Relaxed point defects in Lu2Mo3O12 (C2/c)

Each is one defect in a periodic cell, named by the atoms that it adds and removes. Nearby atoms may have rearranged, and its site needn't be the most stable one. Unless it was free, the lattice is the bulk crystal's, which may come from another functional.

O in place of one Lu atom (Lu11Mo18O73, charge -4, atomic moments summing to 0.9 μB), loosely relaxed in r2SCAN:
102
Lattice="0 -11.1734 0 -3.7275 0 10.5544 -11.1304 -5.5867 -0.0601" pbc="T T T"
O -8.562 -11.727 0.292
O -4.832 -6.14 0.329
O -7.971 -14.301 0.476
O -4.265 -8.744 0.508
Mo -6.496 -6.858 0.534
Mo -2.849 -12.433 0.611
O -0.616 -3.133 0.606
O -1.16 -0.525 0.551
Mo -10.241 -12.453 0.671
Lu -6.522 -12.536 0.755
O -4.46 -11.623 0.788
O -8.125 -6.036 0.832
O -0.743 -6.004 0.941
O -5.109 -3.298 0.902
Lu -10.219 -7.012 0.96
Lu -2.78 -6.937 0.968
O -8.732 -8.854 1.082
O -1.396 -8.91 1.186
O -10.114 -13.471 2.017
O -6.87 -10.76 2.098
O -6.362 -7.697 2.078
O -2.878 -2.191 2.129
O -3.324 -5.042 2.203
O -10.666 -5.304 2.446
Mo -4.721 -4.062 2.516
Mo -8.3 -9.852 2.557
Mo -1.003 -9.903 2.648
O -9.685 -10.852 2.668
O -6.446 -13.473 2.821
O -6.026 -5.182 2.799
O -2.447 -10.892 2.866
O -10.333 -7.772 3.077
O -2.882 -7.487 3.118
O -7.956 -8.854 4.046
O -11.915 -14.612 4.067
O -4.271 -3.307 4.114
O -4.897 -11.701 4.208
O -8.539 -6.007 4.232
Lu -6.488 -7.006 4.253
Lu -2.857 -1.437 4.31
Mo -6.433 -12.586 4.39
O -7.73 -11.393 4.453
O -8.455 -14.212 4.584
O -12.306 -11.584 4.568
Mo -10.208 -6.794 4.553
O -12.547 -8.792 4.653
O -5.047 -8.792 4.66
Mo -2.768 -6.809 4.761
O -11.96 -6.199 4.773
O -4.493 -6.134 4.827
O -6.713 -5.095 5.563
O -10.449 -10.324 5.747
Mo -8.377 -4.332 5.686
O -3.122 -10.74 5.761
O -9.825 -7.87 5.832
O -6.154 -2.427 5.8
Mo -12.172 -9.947 5.889
O -2.587 -8.15 5.879
O -10.087 -5.068 5.85
Mo -4.69 -9.832 6.016
Lu -12.17 -15.452 6.154
Lu -8.327 -9.917 6.179
O -2.736 -5.208 6.249
Lu -4.734 -4.231 6.197
O -6.917 -7.923 6.319
O -8.773 -12.324 6.446
O -6.175 -10.714 6.372
O -3.365 -2.303 6.374
O -10.88 -13.705 6.571
O -8.273 -3.669 7.326
O -12.301 -8.98 7.424
O -4.573 -8.93 7.546
O -12.503 -6.147 7.518
O -5.253 -6.008 7.574
Mo -10.168 -12.525 7.668
Mo -13.906 -7.122 7.848
Mo -6.565 -7.113 7.916
O -11.569 -11.444 7.961
O -8.858 -11.069 8.016
O -7.939 -6.087 8.194
O -4.048 -11.575 8.307
O -12.401 -14.874 8.36
O -8.172 -8.79 8.357
O -4.732 -3.465 8.363
O -9.78 -13.408 9.207
O -13.518 -7.894 9.445
Lu -12.075 -9.809 9.524
O -5.996 -7.834 9.492
Lu -8.351 -4.22 9.468
O -14.167 -10.696 9.552
O -10.425 -5.157 9.578
O -6.645 -10.697 9.666
Lu -4.596 -9.748 9.653
Mo -8.304 -9.883 9.772
O -10.568 -7.994 9.827
O -14.337 -13.565 9.924
Mo -12.078 -4.4 9.926
Mo -4.624 -4.319 9.915
O -6.826 -2.407 9.888
O -10.015 -10.498 10.104
O -6.306 -5.046 10.07
O -13.766 -16.228 10.275

O in place of one Mo atom (Lu12Mo17O73, charge +2), loosely relaxed in r2SCAN:
102
Lattice="0 -11.1734 0 -3.7275 0 10.5544 -11.1304 -5.5867 -0.0601" pbc="T T T"
O -10.348 -13.246 -0.042
O -4.843 -6.114 0.349
O -8.024 -14.17 0.535
O -1.192 -11.661 0.455
O -4.303 -8.881 0.544
Mo -6.551 -6.761 0.543
O -1.311 -5.716 0.573
O -0.509 -3.023 0.556
Mo -2.78 -1.388 0.637
O -8.184 -5.921 0.79
Lu -6.389 -12.615 0.916
O -4.353 -11.71 0.898
Lu -10.226 -6.854 0.862
O -10.284 -12.632 1.045
O -8.858 -8.682 0.998
Lu -2.966 -7.188 0.978
O -8.181 -11.174 1.082
O -1.3 -8.876 1.093
O -5.04 -3.308 1.113
O -7.193 -10.638 2.043
O -10.206 -13.407 2.118
O -6.42 -7.588 2.086
O -2.627 -2.181 2.195
O -3.324 -5.31 2.322
O -10.696 -5.245 2.358
Mo -8.74 -9.578 2.549
Mo -0.941 -9.769 2.642
Mo -4.648 -4.22 2.63
O -6.094 -5.139 2.923
O -2.338 -10.745 2.957
O -10.026 -10.638 2.976
O -10.114 -7.838 3.003
O -6.557 -13.179 3.06
O -2.822 -7.819 3.095
O -7.902 -8.946 4.019
O -11.6 -14.448 4.072
O -4.21 -3.302 4.119
O -12.301 -11.629 4.304
Lu -6.484 -6.982 4.279
O -8.558 -6.033 4.281
Lu -2.778 -1.405 4.316
Lu -10.22 -12.515 4.38
O -4.85 -11.606 4.372
Mo -10.156 -6.859 4.545
O -8.72 -14.301 4.626
O -12.389 -8.744 4.618
Mo -2.762 -6.89 4.609
Mo -6.483 -12.414 4.653
O -4.979 -8.749 4.659
O -11.826 -6.144 4.732
O -8.176 -11.677 4.761
O -4.424 -6.124 4.759
O -10.47 -10.686 5.743
O -2.998 -10.68 5.725
O -6.739 -5.097 5.692
O -9.842 -8.032 5.763
Mo -8.401 -4.33 5.843
O -6.194 -2.479 5.827
Mo -4.684 -9.951 5.866
Mo -12.141 -9.915 5.868
O -2.457 -8.047 5.859
O -6.323 -10.767 6.127
O -10.003 -5.179 6.094
Lu -12.081 -15.384 6.182
Lu -8.373 -9.811 6.161
O -2.601 -5.162 6.191
Lu -4.684 -4.25 6.195
O -10.679 -13.479 6.394
O -6.961 -7.907 6.357
O -3.212 -2.331 6.374
O -4.614 -9.103 7.424
O -11.999 -9.038 7.398
O -8.332 -3.496 7.395
O -5.021 -6.14 7.51
O -8.837 -11.596 7.571
O -12.501 -5.958 7.562
Mo -13.896 -6.984 7.794
Mo -10.227 -12.595 7.907
Mo -6.431 -7.073 7.879
O -4.184 -11.611 8.189
O -11.616 -11.61 8.284
O -8.454 -9.057 8.305
O -7.727 -5.963 8.263
O -4.712 -3.597 8.325
O -12.187 -14.608 8.357
O -13.499 -7.84 9.317
O -9.748 -13.517 9.39
O -6.066 -8.016 9.396
O -6.743 -10.876 9.488
Lu -4.753 -9.896 9.545
Lu -11.913 -9.696 9.543
Lu -8.364 -4.204 9.546
O -10.425 -5.073 9.633
O -13.904 -10.598 9.669
Mo -8.297 -9.991 9.784
Mo -12.059 -15.421 9.915
O -10.528 -7.98 9.891
Mo -4.346 -4.277 9.919
O -9.932 -10.748 10.021
O -6.775 -2.62 9.983
O -13.779 -16.061 10.078
O -6.041 -5.341 10.072

O in place of one Mo atom (Lu12Mo17O73, charge +4, atomic moments summing to 1.7 μB), loosely relaxed in r2SCAN:
102
Lattice="0 -11.1734 0 -3.7275 0 10.5544 -11.1304 -5.5867 -0.0601" pbc="T T T"
O -10.529 -13.155 -0.014
O -4.805 -6.127 0.337
O -1.174 -11.682 0.423
O -1.346 -5.741 0.413
O -8.036 -14.205 0.547
Mo -6.535 -6.764 0.523
O -4.34 -8.937 0.576
O -0.446 -3.067 0.627
Mo -2.763 -1.403 0.596
Lu -10.233 -6.8 0.845
O -8.188 -5.955 0.78
Lu -6.339 -12.699 0.91
O -4.349 -11.741 0.867
O -8.233 -11.455 0.99
O -8.833 -8.8 0.99
O -10.374 -12.621 1.112
O -1.313 -8.883 1.124
Lu -3.027 -7.296 1.065
O -4.984 -3.355 1.099
O -7.602 -10.813 1.964
O -10.143 -13.454 2.114
O -6.405 -7.591 2.066
O -2.593 -2.17 2.16
O -3.228 -5.36 2.298
O -10.709 -5.246 2.394
Mo -4.578 -4.278 2.6
Mo -0.947 -9.762 2.682
Mo -9.083 -9.281 2.689
O -10.06 -10.672 2.946
O -6.035 -5.172 2.898
O -2.339 -10.749 2.979
O -10.183 -7.768 3.019
O -6.535 -13.146 3.059
O -2.802 -7.873 3.161
O -7.914 -8.981 4.002
O -11.588 -14.447 4.111
O -4.172 -3.32 4.067
O -12.27 -11.64 4.318
Lu -6.436 -7 4.262
O -8.542 -6.049 4.29
Lu -2.788 -1.395 4.287
Lu -10.19 -12.526 4.385
O -4.834 -11.593 4.391
O -8.682 -14.317 4.589
O -12.361 -8.741 4.588
Mo -2.73 -6.893 4.647
Mo -6.461 -12.408 4.661
O -4.978 -8.751 4.677
Mo -10.17 -6.738 4.707
O -8.158 -11.687 4.784
O -11.865 -6.114 4.814
O -4.397 -6.122 4.755
O -10.439 -10.656 5.732
O -6.697 -5.102 5.652
O -3.004 -10.642 5.767
Mo -12.119 -9.902 5.846
O -9.853 -8.016 5.795
Mo -8.337 -4.327 5.8
O -6.181 -2.507 5.805
Mo -4.687 -9.93 5.905
O -2.445 -8.02 5.925
O -9.992 -5.195 6.059
Lu -4.652 -4.232 6.135
Lu -12.104 -15.355 6.226
O -6.308 -10.781 6.154
Lu -8.337 -9.843 6.202
O -2.585 -5.142 6.172
O -3.198 -2.284 6.324
O -10.644 -13.49 6.397
O -6.959 -7.898 6.35
O -12.008 -8.992 7.367
O -8.316 -3.532 7.361
O -4.673 -9.041 7.454
O -8.828 -11.606 7.602
O -12.518 -5.976 7.615
O -5.041 -6.035 7.596
Mo -2.793 -1.405 7.839
Mo -10.227 -12.599 7.909
Mo -6.408 -7.081 7.877
O -11.61 -11.591 8.24
O -4.175 -11.576 8.173
O -4.659 -3.392 8.23
O -8.447 -9.085 8.339
O -7.705 -5.988 8.274
O -12.182 -14.6 8.375
O -13.608 -7.921 9.326
O -9.751 -13.548 9.379
O -6.737 -10.884 9.506
O -13.892 -10.592 9.519
Lu -11.885 -9.675 9.459
O -6.069 -7.934 9.457
Lu -8.406 -4.223 9.515
Lu -4.761 -9.866 9.561
O -10.425 -5.095 9.643
Mo -8.317 -10.04 9.806
Mo -4.214 -4.082 9.778
Mo -12.068 -15.434 9.923
O -10.518 -7.977 9.87
O -6.729 -2.677 9.965
O -13.798 -16.048 10.1
O -9.973 -10.774 10.058
O -5.928 -5.13 10.12

O in place of one Mo atom (Lu12Mo17O73, charge -2), loosely relaxed in r2SCAN:
102
Lattice="0 -11.1734 0 -3.7275 0 10.5544 -11.1304 -5.5867 -0.0601" pbc="T T T"
O -4.834 -6.116 0.298
O -4.301 -8.746 0.436
O -1.141 -0.544 0.392
Mo -6.538 -6.779 0.514
O -8.016 -14.163 0.623
Mo -2.802 -12.448 0.619
O -0.537 -3.195 0.552
O -10.686 -12.63 0.728
O -0.739 -6.252 0.748
O -8.245 -11.179 0.773
O -8.169 -5.961 0.838
O -4.363 -11.585 0.895
Lu -2.834 -7.049 0.882
Lu -10.232 -6.949 0.929
Lu -6.493 -12.421 1.011
O -1.559 -8.983 1.013
O -4.992 -3.285 1.096
O -8.782 -8.743 1.18
O -6.33 -7.627 2.039
O -10.69 -5.09 2.241
O -2.642 -2.076 2.184
O -3.285 -5.235 2.274
O -10.867 -13.435 2.359
Mo -8.356 -10.039 2.416
Mo -12.001 -15.166 2.56
Mo -4.641 -4.181 2.612
O -6.759 -10.945 2.704
O -6.059 -5.173 2.862
O -9.801 -10.82 2.981
O -6.454 -13.433 3.07
O -2.2 -10.657 3.068
O -2.767 -7.747 3.073
O -10.455 -7.59 3.06
O -7.946 -8.959 3.904
O -4.145 -3.317 4.122
Lu -6.522 -7.022 4.189
O -11.595 -14.514 4.267
Lu -10.268 -12.585 4.327
O -12.327 -11.594 4.35
O -8.576 -6.049 4.316
Lu -2.726 -1.339 4.317
O -4.773 -11.624 4.396
Mo -6.454 -12.405 4.513
O -8.741 -14.359 4.634
O -4.93 -8.721 4.623
Mo -2.775 -6.874 4.618
Mo -10.202 -6.845 4.623
O -12.426 -8.757 4.664
O -4.438 -6.115 4.741
O -8.17 -11.805 4.835
O -11.86 -6.144 4.935
O -6.714 -5.064 5.629
O -10.493 -10.715 5.752
O -2.995 -10.651 5.787
O -9.87 -8.102 5.778
O -6.137 -2.402 5.763
Mo -12.154 -9.925 5.912
Mo -4.677 -9.914 5.86
O -2.48 -8.024 5.885
Mo -8.384 -4.344 5.869
Lu -8.393 -9.814 6.028
O -6.31 -10.699 6.075
Lu -12.08 -15.376 6.248
O -9.986 -5.181 6.173
O -2.641 -5.148 6.226
Lu -4.689 -4.184 6.187
O -6.937 -7.888 6.253
O -3.211 -2.288 6.402
O -10.625 -13.479 6.472
O -4.613 -9.067 7.421
O -12.039 -9.044 7.435
O -8.24 -3.48 7.405
O -5.129 -6.032 7.524
O -8.792 -11.519 7.581
O -12.509 -5.979 7.632
Mo -6.522 -7.041 7.803
Mo -10.192 -12.518 7.934
Mo -13.908 -6.996 7.862
O -7.88 -5.993 8.122
O -4.163 -11.574 8.233
O -8.367 -8.98 8.19
O -11.623 -11.571 8.262
O -4.78 -3.46 8.312
O -12.203 -14.595 8.42
O -6.107 -7.927 9.317
O -9.745 -13.442 9.407
O -14.09 -10.652 9.432
O -13.515 -7.851 9.396
O -6.688 -10.776 9.513
Lu -4.672 -9.79 9.595
Lu -8.274 -4.206 9.566
Mo -8.264 -9.888 9.705
Lu -12.07 -9.775 9.667
O -10.417 -5.032 9.689
Mo -4.535 -4.353 9.833
O -9.882 -10.645 9.937
O -10.586 -7.982 9.862
Mo -12.057 -15.387 9.991
O -6.827 -2.479 9.954
O -13.741 -16.111 10.113
O -6.213 -5.137 10.089
O -14.367 -13.47 10.276

O in place of one Mo atom (Lu12Mo17O73, charge -4), loosely relaxed in r2SCAN:
102
Lattice="0 -11.1734 0 -3.7275 0 10.5544 -11.1304 -5.5867 -0.0601" pbc="T T T"
O -10.283 -14.323 0.02
O -4.869 -6.11 0.264
O -4.304 -8.74 0.437
O -1.191 -0.53 0.396
Mo -6.588 -6.696 0.523
O -0.554 -3.119 0.542
Mo -2.811 -1.328 0.645
O -7.872 -14.177 0.665
O -8.202 -11.151 0.809
Lu -2.803 -6.933 0.797
O -1.028 -5.78 0.768
O -10.292 -13.153 0.859
O -4.347 -11.61 0.922
Lu -10.262 -6.992 0.878
O -8.237 -5.884 0.896
Lu -6.474 -12.438 1.023
O -1.582 -8.912 1.013
O -5.027 -3.256 1.102
O -8.775 -8.736 1.207
O -6.365 -7.5 2.082
O -10.607 -13.567 2.214
O -10.753 -5.13 2.164
O -2.646 -2.112 2.22
O -3.383 -5.186 2.251
Mo -8.343 -10.039 2.427
Mo -0.915 -9.6 2.574
O -6.742 -10.959 2.745
Mo -4.692 -4.102 2.655
O -6.104 -5.09 2.938
O -9.789 -10.826 2.984
O -2.247 -10.679 3.009
O -6.4 -13.439 3.103
O -2.778 -7.697 3.053
O -10.398 -7.56 3.067
O -7.928 -8.964 3.932
O -11.621 -14.487 4.185
O -4.12 -3.274 4.17
Lu -10.249 -12.618 4.265
O -12.293 -11.58 4.302
Lu -6.492 -6.978 4.261
Lu -2.723 -1.345 4.349
O -4.761 -11.597 4.429
O -8.544 -6.045 4.376
Mo -6.448 -12.38 4.537
Mo -10.186 -6.82 4.633
Mo -2.761 -6.84 4.598
O -8.729 -14.389 4.667
O -12.394 -8.728 4.666
O -4.93 -8.672 4.669
O -4.414 -6.076 4.727
O -8.172 -11.82 4.843
O -11.855 -6.108 4.872
O -10.453 -10.715 5.706
O -2.968 -10.608 5.708
O -6.687 -4.988 5.67
O -9.876 -8.085 5.788
O -6.109 -2.349 5.805
Mo -12.109 -9.926 5.892
Mo -4.66 -9.907 5.869
O -2.452 -7.988 5.869
Mo -8.381 -4.34 5.942
O -6.322 -10.66 6.064
Lu -8.381 -9.775 6.059
O -10.032 -5.139 6.139
Lu -12.082 -15.352 6.217
O -2.593 -5.146 6.206
Lu -4.65 -4.137 6.312
O -10.659 -13.457 6.42
O -6.915 -7.821 6.368
O -3.166 -2.295 6.463
O -11.942 -9.103 7.43
O -4.497 -9.132 7.443
O -5.051 -6.101 7.404
O -8.314 -3.343 7.402
O -12.53 -6.002 7.498
O -8.79 -11.505 7.569
Mo -10.17 -12.538 7.906
Mo -13.927 -6.957 7.917
Mo -6.549 -6.835 7.876
O -8.081 -5.878 7.859
O -4.289 -11.631 8.141
O -8.478 -8.966 8.203
O -11.593 -11.596 8.268
O -12.15 -14.652 8.443
O -4.798 -3.655 8.383
O -6.126 -7.93 9.251
O -9.732 -13.418 9.398
O -13.463 -7.909 9.368
O -6.719 -10.768 9.48
O -14.021 -10.658 9.489
Lu -8.335 -4.239 9.509
Lu -4.643 -9.855 9.603
O -6.381 -5.314 9.613
Mo -8.275 -9.867 9.704
Lu -12.045 -9.776 9.668
O -10.487 -5.02 9.747
O -13.733 -5.295 9.824
O -10.639 -7.944 9.917
O -9.88 -10.65 9.97
Mo -4.499 -4.516 10.034
O -6.861 -2.532 9.989
Mo -12.186 -15.36 10.063

O in place of one Mo atom (Lu12Mo17O73, charge -6), loosely relaxed in r2SCAN:
102
Lattice="0 -11.1734 0 -3.7275 0 10.5544 -11.1304 -5.5867 -0.0601" pbc="T T T"
O -0.735 -6.454 0.074
O -8.106 -13.842 0.326
O -4.255 -8.648 0.419
O -1.04 -0.602 0.417
O -4.861 -6.023 0.475
Mo -2.729 -12.365 0.648
O -0.502 -3.385 0.585
O -8.24 -11.162 0.826
Lu -2.764 -7.001 0.84
Mo -6.575 -6.789 0.759
O -4.324 -11.476 0.913
Lu -6.454 -12.356 0.981
O -1.543 -8.998 0.999
Lu -10.204 -6.951 1.036
O -8.856 -8.806 1.228
O -4.924 -3.284 1.225
O -8.134 -6.296 1.464
O -6.086 -7.773 2.166
O -2.629 -2.01 2.223
O -10.835 -13.53 2.395
Mo -8.42 -10.079 2.449
O -3.175 -5.249 2.393
O -10.657 -5.132 2.397
Mo -11.889 -15.066 2.578
Mo -4.611 -4.268 2.671
O -6.768 -10.929 2.76
O -6.091 -5.209 2.872
O -6.563 -13.427 3.033
O -9.886 -10.835 2.979
O -2.176 -10.612 3.076
O -2.809 -7.715 3.069
O -10.512 -7.615 3.158
O -8.023 -8.962 3.934
O -4.209 -3.318 4.136
Lu -6.606 -7.04 4.167
Lu -10.363 -12.671 4.266
Lu -2.719 -1.176 4.295
O -11.764 -14.54 4.397
O -12.368 -11.555 4.352
O -4.813 -11.621 4.379
O -8.612 -6.035 4.385
Mo -6.519 -12.385 4.461
O -8.776 -14.373 4.646
O -5.014 -8.704 4.603
Mo -2.845 -6.819 4.589
O -12.501 -8.678 4.692
Mo -10.256 -6.803 4.691
O -4.52 -6.072 4.716
O -8.236 -11.813 4.782
O -11.898 -6.117 5.047
O -10.535 -10.603 5.663
O -6.758 -5.039 5.719
O -6.179 -2.379 5.733
O -3.075 -10.603 5.847
Mo -4.764 -9.899 5.84
Mo -12.198 -9.901 5.881
O -9.9 -8.04 5.866
O -2.62 -7.931 5.891
Mo -8.437 -4.315 5.923
O -6.394 -10.717 6.038
Lu -8.47 -9.847 6.067
O -10.019 -5.145 6.202
O -2.701 -5.119 6.192
O -10.726 -13.318 6.333
O -7.041 -7.854 6.253
Lu -4.735 -4.129 6.252
Lu -12.167 -15.212 6.422
O -3.249 -2.227 6.477
O -4.805 -9.025 7.359
O -8.334 -3.391 7.438
O -8.866 -11.644 7.501
O -12.042 -9.126 7.463
O -5.174 -6.019 7.547
O -12.466 -5.955 7.7
Mo -6.614 -6.98 7.784
Mo -13.892 -6.94 7.932
Mo -10.168 -12.741 7.991
O -7.992 -5.941 8.13
O -8.423 -9.109 8.2
O -10.998 -14.687 8.254
O -11.499 -11.712 8.44
O -4.068 -11.446 8.351
O -4.854 -3.53 8.351
O -13.42 -14.684 8.457
O -6.244 -7.911 9.247
O -13.99 -10.549 9.306
O -13.508 -7.814 9.451
O -9.451 -13.305 9.607
O -6.605 -10.731 9.583
Lu -4.339 -9.441 9.57
Lu -12.024 -9.76 9.703
Lu -8.401 -4.196 9.674
Mo -12.15 -15.133 9.756
Mo -8.197 -9.892 9.789
Mo -4.515 -4.515 9.843
O -10.673 -7.907 10.021
O -3.618 -7.435 9.972
O -6.809 -2.418 10.039
O -9.868 -10.539 10.064
O -6.354 -5.068 10.132
O -10.634 -5.049 10.121
O -13.473 -5.021 10.443

O in place of one Mo atom (Lu12Mo17O73, charge +3, atomic moments summing to 0.8 μB), loosely relaxed in r2SCAN:
102
Lattice="0 -11.1734 0 -3.7275 0 10.5544 -11.1304 -5.5867 -0.0601" pbc="T T T"
O -10.534 -13.104 -0.018
O -1.219 -5.94 0.309
O -4.833 -6.116 0.374
O -1.173 -0.521 0.41
Mo -6.551 -6.76 0.549
O -8.028 -14.187 0.551
O -4.326 -8.879 0.566
O -0.449 -3.109 0.572
Mo -2.77 -1.394 0.614
Lu -10.241 -6.818 0.819
O -8.199 -5.939 0.79
Lu -6.327 -12.687 0.915
O -4.343 -11.716 0.904
O -8.157 -11.35 0.899
O -8.85 -8.779 0.994
Lu -2.967 -7.213 1.005
O -10.266 -12.619 1.112
O -1.36 -8.906 1.104
O -4.984 -3.346 1.119
O -7.608 -10.802 1.984
O -10.238 -13.477 2.14
O -6.445 -7.598 2.089
O -2.589 -2.175 2.173
O -3.223 -5.33 2.319
O -10.718 -5.243 2.371
Mo -4.58 -4.266 2.624
Mo -0.95 -9.752 2.662
Mo -9.077 -9.285 2.688
O -10.06 -10.674 2.934
O -6.036 -5.172 2.91
O -2.328 -10.751 2.986
O -10.185 -7.766 3.015
O -6.536 -13.179 3.061
O -2.802 -7.839 3.128
O -7.922 -8.983 4.013
O -11.6 -14.453 4.111
O -4.175 -3.314 4.096
O -12.27 -11.634 4.317
Lu -6.43 -6.992 4.268
O -8.536 -6.045 4.293
Lu -2.787 -1.402 4.302
Lu -10.197 -12.535 4.374
O -4.844 -11.601 4.374
O -8.678 -14.317 4.606
O -12.366 -8.741 4.595
Mo -2.733 -6.886 4.625
Mo -6.463 -12.422 4.654
O -4.976 -8.749 4.669
Mo -10.166 -6.74 4.695
O -8.155 -11.694 4.772
O -11.858 -6.12 4.811
O -4.395 -6.113 4.758
O -10.435 -10.656 5.714
O -6.698 -5.095 5.67
O -3.007 -10.661 5.752
Mo -12.115 -9.907 5.85
O -9.85 -8.013 5.789
Mo -8.34 -4.326 5.821
O -6.175 -2.499 5.822
Mo -4.684 -9.936 5.896
O -2.455 -8.024 5.898
O -9.994 -5.193 6.055
Lu -12.105 -15.34 6.212
O -6.307 -10.778 6.152
Lu -8.343 -9.848 6.201
O -2.578 -5.146 6.186
Lu -4.644 -4.23 6.185
O -6.963 -7.906 6.342
O -10.649 -13.487 6.391
O -3.191 -2.302 6.361
O -4.632 -9.062 7.44
O -11.978 -9.005 7.368
O -8.325 -3.52 7.377
O -8.827 -11.621 7.581
O -5.052 -6.077 7.571
O -12.495 -5.923 7.586
Mo -13.894 -6.954 7.79
Mo -10.219 -12.612 7.914
Mo -6.451 -7.066 7.871
O -4.173 -11.575 8.188
O -7.767 -5.979 8.241
O -11.591 -11.595 8.255
O -8.478 -9.077 8.318
O -4.697 -3.502 8.301
O -12.162 -14.574 8.376
O -13.493 -7.811 9.316
O -9.731 -13.542 9.394
O -6.119 -7.996 9.392
O -6.746 -10.865 9.507
O -13.889 -10.569 9.523
Lu -11.91 -9.67 9.476
Lu -8.379 -4.231 9.545
Lu -4.761 -9.864 9.562
O -10.423 -5.083 9.653
Mo -8.308 -9.995 9.807
Mo -4.326 -4.266 9.845
Mo -12.057 -15.415 9.924
O -10.523 -7.973 9.892
O -6.765 -2.64 9.973
O -13.791 -16.019 10.099
O -9.943 -10.755 10.05
O -6.029 -5.263 10.161

O in place of one Mo atom (Lu12Mo17O73, charge +1, atomic moments summing to 0.9 μB), loosely relaxed in r2SCAN:
102
Lattice="0 -11.1734 0 -3.7275 0 10.5544 -11.1304 -5.5867 -0.0601" pbc="T T T"
O -4.838 -6.11 0.352
O -1.401 -5.756 0.406
O -1.156 -0.512 0.405
O -4.371 -8.853 0.53
O -8.018 -14.172 0.554
Mo -6.549 -6.762 0.553
O -0.498 -3.075 0.559
Mo -2.77 -1.344 0.609
O -8.167 -5.925 0.834
Lu -6.394 -12.616 0.906
O -4.357 -11.679 0.882
Lu -10.223 -6.865 0.869
O -10.468 -12.753 0.956
O -8.86 -8.698 1.007
Lu -2.981 -7.215 1.013
O -8.157 -11.175 1.129
O -1.51 -8.96 1.082
O -5.021 -3.303 1.11
O -7.122 -10.604 2.048
O -6.402 -7.586 2.1
O -10.525 -13.504 2.175
O -2.612 -2.125 2.177
O -3.292 -5.298 2.309
O -10.711 -5.227 2.341
Mo -8.707 -9.61 2.542
Mo -12.033 -15.274 2.588
Mo -4.622 -4.216 2.622
O -6.066 -5.137 2.927
O -6.53 -13.181 3.049
O -2.264 -10.704 3.03
O -10.01 -10.645 2.978
O -10.121 -7.844 3.009
O -2.797 -7.801 3.139
O -7.892 -8.949 4.02
O -4.179 -3.294 4.105
O -11.599 -14.484 4.174
Lu -10.218 -12.57 4.285
O -12.284 -11.633 4.336
Lu -6.474 -6.98 4.288
O -8.55 -6.04 4.29
Lu -2.749 -1.38 4.312
O -4.832 -11.593 4.364
O -8.699 -14.32 4.638
Mo -6.459 -12.409 4.637
O -12.374 -8.758 4.619
Mo -10.14 -6.879 4.552
O -8.155 -11.686 4.739
O -4.965 -8.738 4.689
Mo -2.748 -6.884 4.663
O -11.799 -6.177 4.779
O -4.415 -6.115 4.767
O -10.447 -10.696 5.726
O -2.99 -10.672 5.746
O -6.722 -5.093 5.692
O -9.818 -8.05 5.773
O -6.167 -2.471 5.814
Mo -12.114 -9.932 5.864
Mo -4.669 -9.937 5.903
O -2.455 -8.04 5.914
Mo -8.385 -4.326 5.874
O -6.305 -10.763 6.136
O -9.978 -5.175 6.134
Lu -12.06 -15.394 6.203
Lu -8.363 -9.824 6.152
O -2.596 -5.164 6.19
Lu -4.664 -4.229 6.19
O -10.643 -13.476 6.392
O -6.947 -7.904 6.369
O -3.201 -2.307 6.367
O -11.986 -9.059 7.398
O -8.295 -3.455 7.406
O -4.593 -9.085 7.451
O -5.04 -6.095 7.519
O -8.805 -11.593 7.572
O -12.494 -5.977 7.571
Mo -13.903 -6.979 7.808
Mo -10.205 -12.588 7.893
Mo -6.47 -7.016 7.878
O -11.606 -11.608 8.249
O -4.169 -11.577 8.205
O -7.82 -5.941 8.186
O -8.479 -9.068 8.294
O -4.664 -3.54 8.305
O -12.173 -14.607 8.366
O -13.495 -7.848 9.326
O -9.746 -13.517 9.385
O -6.13 -7.967 9.378
O -6.712 -10.817 9.517
Lu -11.92 -9.717 9.545
Lu -8.357 -4.202 9.546
Lu -4.69 -9.805 9.606
O -13.905 -10.624 9.65
O -10.422 -5.07 9.655
Mo -8.302 -9.985 9.78
Mo -12.055 -15.407 9.932
O -10.555 -7.979 9.902
O -6.11 -5.267 9.937
Mo -4.341 -4.287 9.884
O -9.939 -10.762 9.998
O -6.779 -2.583 9.968
O -13.744 -16.117 10.077
O -14.307 -13.447 10.417
